Relaxed structures: amorphous Si59Y30Al11 oxynitride with 59% N

A learned potential made each cell by melting and quenching, and DFT then relaxed it at 0 K.

A cell of the glass, with its volume free (Al5N36O25Si26Y13), relaxed in r2SCAN+rVV10:
105
Lattice="10.8333 0 0 0 10.8333 0 0 0 10.8333" pbc="T T T"
N 8.826 0.74 0.326
O 3.476 0.895 0.429
Si 9.176 7.422 0.426
N 8.195 8.785 0.646
O 1.715 5.846 0.97
Si 2.505 4.437 1.139
N 9.737 3.995 1.212
Si 4.897 8.298 1.23
Si 5.594 5.272 1.326
Y 5.457 0.997 1.373
Si 8.568 5.235 1.391
O 5.603 6.915 1.523
O 5.911 9.545 1.745
N 4.068 4.551 1.879
Si 8.75 1.094 1.974
N 9.381 6.644 2.047
Y 1.639 0.883 2.08
O 7.477 2.125 2.115
N 7.074 4.78 2.061
O 3.62 8.413 2.193
Si 7.521 9.22 2.155
O 10.256 1.724 2.399
N 1.778 3.395 2.367
Y 0.951 7.389 2.443
Si 10.67 3.408 2.529
O 3.797 0.041 2.867
N 1.409 9.554 2.905
N 8.185 10.604 2.951
O 4.522 2.25 3.214
Si 3.538 3.563 3.185
Si 3.051 9.455 3.341
N 7.51 8.132 3.468
Si 8.93 7.121 3.629
O 2.528 6.732 3.783
N 10.078 4.036 3.962
Y 7.737 3.618 4.071
O 5.293 6.567 4.208
O 1.12 1.155 4.263
N 10.327 7.731 4.343
Al 4.329 0.693 4.466
N 3.637 4.38 4.647
Si 3.746 6.054 4.562
O 7.966 6.094 4.638
Si 6.69 7.206 4.624
Si 7.828 0.198 4.652
O 8.526 1.664 4.819
Y 0.432 9.895 4.891
N 3.448 9.646 5.009
N 6.141 0.473 5.134
Si 10.429 4.128 5.622
Si 1.603 1.749 5.694
N 3.335 1.752 5.703
N 8.808 10.144 5.776
Si 10.771 7.294 5.952
N 6.1 3.197 6.148
Al 4.179 3.397 6.089
O 3.701 6.596 6.103
O 6.722 7.954 6.141
N 0.091 5.649 6.181
Al 3.19 8.26 6.184
N 0.675 2.989 6.377
N 8.899 3.815 6.451
N 1.342 8.178 6.475
Si 6.163 1.467 6.551
O 1.051 0.433 6.676
Y 9.643 1.436 6.924
Si 8.379 8.935 6.871
N 9.591 7.808 7.156
Y 3.31 0.028 7.328
Si 7.46 3.454 7.261
Y 2.047 5.721 7.401
O 3.522 4.076 7.575
N 4.393 8.668 7.742
N 7.486 1.673 7.755
Si 6.055 8.215 7.778
N 5.099 1.131 7.867
Y 9.4 5.627 8.053
N 7.377 9.214 8.211
N 7.425 4.384 8.646
O 6.318 6.81 8.556
Y 0.522 8.792 8.704
O 2.707 1.621 8.87
Si 6.318 1.069 9.011
Y 1.011 3.062 8.991
N 0.463 5.164 8.977
N 9.882 2.161 9.109
O 9.707 10.293 9.143
N 2.387 7.179 9.167
Si 3.48 8.444 9.259
N 2.53 9.875 9.284
Y 4.381 3.367 9.399
Si 6.786 5.645 9.612
Al 8.038 9.883 9.958
Si 2.411 0.528 10.069
Si 10.146 0.799 10.094
O 6.45 10.691 10.082
O 6.105 2.209 10.223
Al 1.102 6.342 10.197
Y 8.287 3.011 10.494
O 2.566 3.762 10.515
N 5.514 5.031 10.491
O 4.546 8.484 10.511
N 8.256 6.024 10.583
N 10.703 7.662 10.615
N 0.878 0.796 10.731

A cell of the glass, with its volume free (Al5N34O24Si24Y13), relaxed in r2SCAN+rVV10:
100
Lattice="10.6859 0 0 0 10.6859 0 0 0 10.6859" pbc="T T T"
Si 7.782 5.743 0.134
Si 3.014 1.735 0.208
Al 6.999 8.757 0.211
Si 6.055 1.407 0.314
Y 9.037 2.797 0.614
O 4.464 1.12 0.746
O 4.195 8.906 0.665
N 6.957 7.031 0.936
N 7.664 4.522 1.343
O 2.499 7.205 1.341
N 4.856 3.913 1.412
Y 0.83 5.703 1.498
Y 4.577 6.366 1.488
N 10.26 1.146 1.613
N 6.965 1.94 1.631
Si 2.9 8.738 1.614
N 2.26 2.283 1.657
O 10.455 7.919 1.676
N 1.63 9.852 1.865
Si 6.463 3.57 2.046
O 7.22 9.117 2.165
Si 0.587 2.309 2.385
N 10.464 3.825 2.361
Al 3.383 3.564 2.456
Y 8.349 0.242 2.575
Si 7.235 7.502 2.607
Si 0.424 8.993 2.725
N 2.84 5.207 2.98
O 3.571 8.847 3.168
O 5.764 7.059 3.258
Y 3.104 0.621 3.435
N 6.512 3.89 3.732
Y 8.772 4.629 3.735
O 9.956 9.681 3.66
O 4.125 2.569 3.765
N 8.36 6.957 3.799
O 1.174 8.126 3.992
N 1.097 1.914 4.054
O 8.463 1.241 4.475
Si 2.924 5.579 4.611
Si 2.703 8.504 4.553
Si 5.225 3.403 4.666
O 5.414 0.312 5.031
Al 10.118 1.47 5.061
Si 1.221 3.301 5.224
O 4.31 4.74 5.184
Y 6.422 6.408 5.264
N 3.323 7.124 5.339
N 10.206 3.343 5.448
N 1.48 5.053 5.395
Y 9.638 8.192 5.422
N 2.881 9.962 5.404
N 7.998 4.951 6.083
Si 4.476 10.199 6.077
Y 7.121 1.22 6.216
O 2.446 2.736 6.189
O 5.564 2.841 6.156
N 10.345 0.643 6.64
N 5.22 8.711 6.556
Si 9.204 3.955 6.658
N 7.841 7.661 6.808
Si 4.074 7.451 6.898
Si 0.944 5.668 6.967
N 0.73 7.346 6.964
Y 1.895 0.745 7.176
N 5.045 6.138 7.349
O 8.657 2.57 7.36
Y 4.132 3.986 7.408
O 4.169 0.354 7.471
Al 8.229 6.049 7.606
Si 6.712 8.694 7.584
N 10.089 5.138 7.709
N 7.334 10.262 7.754
O 2.064 4.809 7.948
Si 9.943 1.615 8.015
O 3.064 8.017 8.123
Si 1.362 8.199 8.285
O 1.153 9.783 8.345
N 0.769 2.295 8.564
Si 5.724 6.403 8.949
N 7.271 5.726 9.141
N 6.001 8.147 9.135
Si 1.66 3.604 9.166
Si 8.055 10.469 9.318
N 9.231 0.979 9.417
Y 4.431 9.863 9.411
O 9.017 3.77 9.508
Si 10.093 4.935 9.523
N 3.258 3.065 9.749
O 0.796 7.838 9.785
O 5.844 2.706 9.914
N 4.678 5.482 9.934
O 2.487 0.465 10.058
N 8.76 9.156 10.233
N 0.883 4.575 10.258
N 6.581 10.634 10.332
Si 4.727 3.882 10.389
Y 0.352 10.626 10.444
N 9.472 6.102 10.606
Al 9.919 7.832 10.622

A cell of the glass, with its volume free (Al4N34O23Si25Y12), relaxed in r2SCAN+rVV10:
98
Lattice="10.7943 0 0 0 10.7943 0 0 0 10.7943" pbc="T T T"
N 0.582 5.158 0.088
Si 5.621 8.53 0.183
N 9.428 7 0.392
N 7.101 7.758 0.682
O 0.669 10.369 0.703
O 8.482 1.461 1.014
Y 3.365 3.559 0.964
N 6.086 3.677 0.967
N 3.279 5.882 1.089
O 1.09 7.533 1.077
O 1.698 1.953 1.157
Si 8.534 7.649 1.747
N 5.021 9.035 1.674
O 5.958 0.673 1.825
Y 10.018 4.963 1.864
Si 2.098 6.608 2.106
Y 6.232 5.611 2.242
Al 5.991 2.395 2.279
O 10.128 2.872 2.417
O 8.247 6.192 2.522
Si 8.857 1.816 2.638
N 9.302 8.816 2.626
Y 0.77 9.316 2.568
O 4.293 2.591 2.734
Si 5.771 10.132 2.765
Al 0.705 1.755 2.932
N 1.084 5.525 3.019
N 2.605 7.968 2.972
Si 4.209 8.228 2.956
O 1.94 0.466 3.403
N 9.757 0.591 3.363
N 7.48 2.473 3.368
O 4.979 6.85 3.407
Al 3.161 1.817 3.792
Si 8.794 9.976 3.766
N 7.069 9.894 3.876
N 1.716 2.991 4.054
N 4.664 9.502 4.056
O 6.051 4.478 4.224
Si 1.409 4.666 4.431
Si 7.113 3.308 4.838
O 9.236 6.999 4.915
N 0.945 8.537 5.031
Si 6.01 9.21 5.21
O 9.198 9.595 5.34
Y 2.655 9.932 5.282
N 3.717 1.334 5.417
O 2.513 5.45 5.411
Y 4.735 5.803 5.364
Si 10.161 8.249 5.363
N 8.328 4.168 5.6
O 0.314 4.36 5.799
N 6.01 7.652 6.043
N 6.334 2.336 6.067
Si 5.132 1.056 6.301
Y 1.894 2.444 6.332
Si 9.661 3.802 6.492
N 5.694 10.287 6.468
Y 8.099 6.525 6.587
O 1.476 0.456 6.789
O 10.203 2.266 7.03
Y 1.601 7.125 7.028
O 10.181 7.71 7
N 4.753 4.392 7.166
Si 5.754 3.059 7.517
N 2.7 9.02 7.534
Al 9.725 0.753 7.948
N 4.835 1.577 7.999
N 9.424 4.714 7.956
Y 4.987 8.769 8.033
Si 1.612 10.239 8.09
N 10.663 9.999 8.336
Si 3.6 4.553 8.403
N 2.568 3.128 8.517
Si 9.939 8.456 8.483
N 2.663 5.95 8.716
N 8.357 7.919 8.739
N 6.772 3.317 8.905
Si 3.453 1.717 9.046
N 8.409 0.998 9.148
Si 8.248 4.259 9.078
Y 0.493 3.953 9.217
O 0.354 7.536 9.229
N 2.281 0.468 9.387
N 4.476 4.697 9.894
N 7.357 5.512 9.855
O 5.877 9.789 9.928
N 4.698 7.537 9.993
Y 6.316 1.061 10.132
O 0.035 1.738 10.063
Si 6.084 4.328 10.203
Si 3.675 6.242 10.229
Si 8.022 7.077 10.153
O 9.11 3.47 10.286
Si 9.188 1.786 10.367
O 4.204 1.935 10.473
Si 0.243 6.786 10.688
Si 1.286 0.828 10.787

A cell of the glass, with its volume free (Al5N34O24Si24Y13), relaxed in r2SCAN+rVV10:
100
Lattice="10.7633 0 0 0 10.7633 0 0 0 10.7633" pbc="T T T"
N 7.06 8.808 0.103
Si 6.803 2.306 0.19
Si 8.256 7.635 0.449
N 9.777 8.417 0.416
O 0.101 5.693 0.497
N 5.37 5.892 0.492
Si 0.309 7.316 0.537
Y 2.803 8.745 0.524
N 0.352 3.102 0.845
Y 8.979 4.658 0.881
N 8.803 0.212 0.993
O 4.005 1.486 0.968
Y 4.478 3.75 1.614
O 1.731 10.266 1.607
N 8.275 6.614 1.841
O 6.633 2.49 1.881
Si 5.315 6.528 2.022
N 1.105 7.619 2.004
O 2.419 5.073 2.095
Y 6.891 10.333 2.235
N 3.778 7.404 2.308
O 4.587 9.987 2.434
Si 10.687 2.728 2.461
Y 10.594 9.778 2.463
Y 2.923 0.796 2.719
N 9.025 3.202 2.731
Si 2.265 6.676 2.723
N 6.169 7.888 2.905
N 5.471 5.234 3.093
Si 7.809 7.426 3.195
N 0.377 1.248 3.318
Si 7.591 2.489 3.281
Si 4.595 8.58 3.27
O 8.529 9.01 3.385
Si 2.144 4.361 3.607
N 3.305 3.094 3.745
N 0.584 3.743 3.752
O 7.327 0.975 3.901
N 2.133 5.996 4.287
Si 5.971 4.681 4.526
N 7.052 3.438 4.6
Si 0.482 2.194 4.779
Y 9.298 4.571 4.786
N 8.285 6.963 4.767
N 4.27 8.58 4.879
N 0.018 8.848 4.908
N 4.102 0.67 4.959
Si 9.116 8.552 4.99
Si 3.345 2.18 5.254
O 9.951 2.645 5.671
Si 3.967 9.937 5.834
N 1.767 2.061 5.882
Si 1.527 6.105 5.876
Y 6.23 7.831 5.93
Y 6.266 1.133 6.049
O 0.086 5.358 6.049
N 5.634 5.361 6.02
N 8.175 9.388 6.168
O 4.423 2.891 6.294
Si 0.974 8.88 6.321
O 2.33 9.914 6.425
O 2.49 4.958 6.586
Al 4.121 4.6 6.777
N 1.609 7.424 6.899
N 5.194 9.894 7.039
Y 0.766 3.623 7.406
Al 6.448 4.431 7.495
O 10.728 9.51 7.528
O 7.091 2.669 7.633
Si 9.034 9.282 7.611
N 8.192 4.876 7.931
O 6.692 7.112 8.004
O 9.2 7.643 8.025
Y 2.531 0.486 8.366
O 9.859 2.623 8.418
N 4.807 4.507 8.497
Si 8.142 6.488 8.466
O 2.4 2.715 8.634
Si 8.375 3.252 8.562
Al 1.901 6.826 8.683
O 1.158 5.186 9.002
N 8.831 10.186 9.036
O 4.419 1.629 9.076
Y 5.332 8.609 9.078
Si 3.901 3.211 9.326
N 3.674 7.04 9.303
Al 10.649 9.3 9.603
O 0.848 0.049 9.658
Si 4.322 5.624 9.942
N 1.132 7.948 9.919
N 3.906 10.081 9.939
O 8.259 6.377 10.094
N 8.166 2.988 10.254
Si 4.689 0.689 10.442
Y 10.125 1.477 10.355
O 5.516 3.165 10.516
N 3.235 4.305 10.509
Si 7.877 10.285 10.461
N 6.432 0.632 10.648
Al 1.358 4.469 10.688

A cell of the glass, with its volume free (Al4N34O23Si25Y12), relaxed in r2SCAN+rVV10:
98
Lattice="10.6573 0 0 0 10.6573 0 0 0 10.6573" pbc="T T T"
N 4.616 0.445 0.188
Al 0.187 1.155 0.222
N 9.471 2.35 0.239
Si 4.601 6.692 0.215
Si 6.555 8.848 0.174
Si 3.436 1.752 0.256
Si 7.98 3.195 0.346
N 7.741 7.636 0.465
N 0.447 5.351 0.727
Si 9.229 8.562 0.721
Si 2.115 5.541 0.981
O 3.083 9.351 1.432
N 6.896 3.073 1.668
N 10.395 7.95 1.727
O 3.108 1.593 1.84
Y 4.878 4.095 1.781
O 2.643 4.23 1.762
O 4.692 6.335 1.848
O 6.288 9.272 1.807
N 8.774 10.005 1.784
N 0.521 0.64 1.932
Si 0.188 6.402 2.073
Y 0.079 3.409 2.206
O 1.939 6.68 2.309
Y 4.739 0.036 2.568
Y 1.327 9.286 2.732
Si 9.738 0.517 2.785
Si 7.466 9.842 2.851
Si 7.349 2.274 3.058
N 9.053 2.052 3.24
N 6.783 0.655 3.366
Si 2.823 1.856 3.4
N 10.298 5.443 3.361
O 4.37 2.508 3.524
O 1.518 2.64 3.853
Y 3.715 6.736 3.914
N 2.904 0.339 4.134
N 4.932 8.991 4.334
N 7.764 9.029 4.434
N 10.076 10.437 4.415
N 6.694 3.074 4.554
N 2.367 8.483 4.787
Si 4.988 3.246 4.91
N 4.179 4.762 4.878
Si 10.543 5.974 4.942
Si 3.534 9.682 5.05
N 10.314 7.705 5.13
Si 6.309 8.469 5.179
O 6.272 6.831 5.297
Si 9.343 9.089 5.259
Y 8.08 1.129 5.43
Y 7.53 4.991 5.414
O 1.51 6.188 5.511
Y 0.901 1.313 5.584
Si 1.22 7.852 5.843
N 9.673 5.087 6.066
N 4.125 2.512 6.212
Al 3 4.189 6.253
N 9.72 2.226 6.389
O 1.354 3.565 6.356
N 3.742 10.092 6.697
Si 10.42 3.745 6.764
O 6.382 8.832 6.805
N 9.149 9.428 7.033
Si 3.861 1.111 7.132
O 6.444 4.702 7.185
N 1.171 8.818 7.31
O 7.32 0.862 7.45
O 2.222 1.247 7.554
Y 5.846 6.782 7.692
N 3.607 7.439 7.832
Si 2.897 8.956 7.794
Al 7.467 9.79 7.835
O 3.468 4.822 7.897
Si 10.383 9.329 8.281
O 4.808 1.375 8.424
O 10.178 3.776 8.383
O 1.19 6.148 8.364
Y 9.033 1.882 8.592
Y 5.285 3.65 8.643
Si 2.751 6.175 8.612
O 7.865 6.659 8.689
N 0.078 0.237 9.018
Si 1.755 0.569 8.994
Y 10.016 5.718 9.315
N 2.736 9.808 9.273
Al 6.025 0.841 9.63
N 7.029 9.964 9.631
O 7.006 2.403 9.731
O 9.898 8.533 9.721
N 5.711 5.733 10.014
N 1.913 1.667 10.228
Si 7.38 6.142 10.199
N 3.043 6.186 10.356
N 4.948 8.322 10.449
O 4.301 3.082 10.59
N 8.277 4.806 10.604
Si 3.773 9.589 10.625

A cell of the glass, with its volume free (Al5N34O24Si24Y13), relaxed in r2SCAN+rVV10:
100
Lattice="10.7961 0 0 0 10.7961 0 0 0 10.7961" pbc="T T T"
O 3.881 2.269 0.013
Si 6.837 5.819 0.029
N 2.759 5.519 0.143
O 9.483 2.228 0.34
Si 9.742 5.106 0.336
Al 7.875 3.065 0.646
Si 2.649 7.396 0.553
Y 8.345 0.104 0.694
Si 5.316 2.159 0.708
N 1.455 2.587 0.724
N 8.757 8.612 1.002
N 6.201 9.382 1.047
Si 10.75 2.785 1.344
O 4.869 0.817 1.657
N 6.674 6.497 1.69
Si 7.285 8.195 1.739
O 10.198 10.609 1.735
N 5.302 3.457 1.788
Y 0.245 8.588 1.774
N 10.21 4.412 1.921
Y 2.733 1.412 2.044
Y 4.289 5.678 2.158
N 2.401 7.25 2.255
Si 5.793 10.452 2.353
N 7.871 3.092 2.52
O 7.268 0.308 2.699
N 10.535 2.093 2.889
Si 6.316 3.368 3.127
O 1.496 10.584 3.058
Si 10.712 0.419 3.152
Si 9.38 3.374 3.268
N 7.408 8.272 3.426
Si 6.833 6.414 3.538
N 4.978 9.91 3.721
O 3.101 4.778 3.779
O 6.023 4.853 3.819
O 10.664 7.719 3.778
Y 1.179 6.068 3.871
O 2.951 2.121 4.109
N 5.311 7.127 4.148
O 6.011 2.366 4.397
O 8.157 6.011 4.418
Si 6 8.693 4.38
N 9.845 10.687 4.499
Si 2.412 3.546 4.702
Y 2.861 9.26 4.655
Y 7.834 1.072 4.821
N 9.051 3.163 4.939
N 0.814 3.989 4.865
Y 9.028 8.225 5.133
Y 4.519 5.613 5.551
O 2.402 6.966 5.775
O 1.35 10.014 5.832
Si 10.779 0.04 5.947
Y 4.564 1.794 5.929
Si 10.545 3.099 5.865
N 6.779 9.123 5.879
N 3.274 3.71 6.136
Y 8.308 4.815 6.414
N 4.241 10.388 6.502
N 0.086 1.595 6.566
O 8.581 6.892 6.87
O 4.598 7.431 6.867
O 9.708 9.916 6.905
Si 5.948 10.201 6.934
N 6.649 0.95 6.965
O 6.137 5.14 7.147
O 10.128 3.928 7.253
Si 3.024 7.212 7.315
Y 6.684 7.452 7.637
Si 3.134 3.956 7.784
Si 3.848 9.812 8.072
N 4.606 2.99 8.193
N 3.269 5.674 8.183
N 2.591 8.605 8.16
O 7.369 3.309 8.323
Si 5.914 4.07 8.445
N 5.566 9.451 8.542
Si 9.725 10.146 8.531
Al 7.178 1.55 8.655
Y 10.716 2.301 8.794
N 2.062 3.136 8.809
O 8.663 0.57 9.001
O 9.084 8.748 9.062
N 3.099 0.037 9.21
Al 3.354 1.843 9.242
N 0.372 10.612 9.165
Si 1.766 9.661 9.405
N 5.549 5.091 9.839
Si 3.992 5.911 9.798
N 7.155 7.299 9.968
O 0.009 4.377 10.131
Si 8.77 7.803 10.331
Al 5.637 8.633 10.251
Al 1.751 4.045 10.45
N 6.726 1.822 10.59
N 4.256 7.445 10.556
O 9.934 6.689 10.714
N 8.125 4.736 10.782
N 1.65 8.644 10.777
